Relaxed structures: R-3 SbI3(0001) on Fd-3m C(111)

1 cell of SbI3(0001) on 9 of C(111), with [2-1-10] along [10-1]; the film is strained by +1.6% and +1.6% in the plane and −1.1% along its normal. The learned potential PET-MAD placed the film on the substrate, for up to three pairs of terminations. DFT then relaxed up to 6 Å on each side of the interface, with the rest of the substrate held and the rest of the film rigid, and the same atoms of each slab alone.

The strained slab of R-3 SbI3(0001) alone (18 I and 6 Sb atoms), relaxed in r2SCAN+rVV10:
24
Lattice="7.5494 0 0 -3.7747 6.5379 0 0 0 30.24" pbc="T T F"
I 5.09 1.477 6.564
I 1.283 3.547 6.566
I -2.567 5.811 6.568
Sb 0.011 1.435 8.287
Sb 3.787 3.609 8.331
I 2.516 1.491 10.053
I -1.297 3.572 10.057
I 2.585 5.764 10.052
I 5.044 1.373 13.376
I 1.213 3.627 13.381
I -2.463 5.824 13.371
Sb 0.004 5.788 15.086
Sb 0.005 1.427 15.161
I 2.478 1.398 16.871
I -1.206 3.584 16.867
I 2.513 5.839 16.868
I 4.987 1.45 20.193
I 1.31 3.644 20.195
I -2.505 5.73 20.188
Sb 3.781 3.611 21.91
Sb 0.001 5.792 21.958
I 2.579 1.411 23.675
I -1.269 3.672 23.676
I 2.475 5.747 23.674
